Relaxed surfaces of RhPt2 (P-3m1)

Miller indices refer to the conventional cell with roughly a = 2.8 Å, c = 6.8 Å. A slab's termination, or an adsorbate's site, needn't be the most stable one. Unless it was free, the lattice is the bulk crystal's, which may come from another functional.

A (0001) slab (4 Pt and 2 Rh atoms), relaxed in r2SCAN+rVV10:
6
Lattice="2.747 0 0 -1.3735 2.379 0 0 0 25.4569" pbc="T T F"
Pt 1.374 0.793 7.163
Rh 0 0 9.389
Pt 0 1.586 11.576
Pt 1.374 0.793 13.881
Rh 0 0 16.068
Pt 0 1.586 18.294

A (01-11) slab (14 Pt and 7 Rh atoms), relaxed in r2SCAN+rVV10:
21
Lattice="2.747 0 0 -1.3735 7.1222 0 0 0 27.818" pbc="T T F"
Pt 1.374 2.339 7.158
Pt 0 4.759 7.157
Rh 0 0.014 7.277
Rh 1.374 0.79 9.448
Pt 0 3.127 9.441
Pt 1.374 5.556 9.434
Rh 0 1.58 11.657
Pt 1.374 3.923 11.681
Pt 0 6.364 11.668
Pt 0 0.05 13.9
Rh 1.374 2.384 13.909
Pt 0 4.718 13.918
Pt 1.374 0.845 16.137
Rh 0 3.188 16.161
Pt 1.374 5.526 16.15
Pt 0 1.64 18.377
Rh 1.374 3.977 18.37
Pt 0 6.334 18.384
Rh 0 4.754 20.541
Pt 0 0.009 20.661
Pt 1.374 2.429 20.66
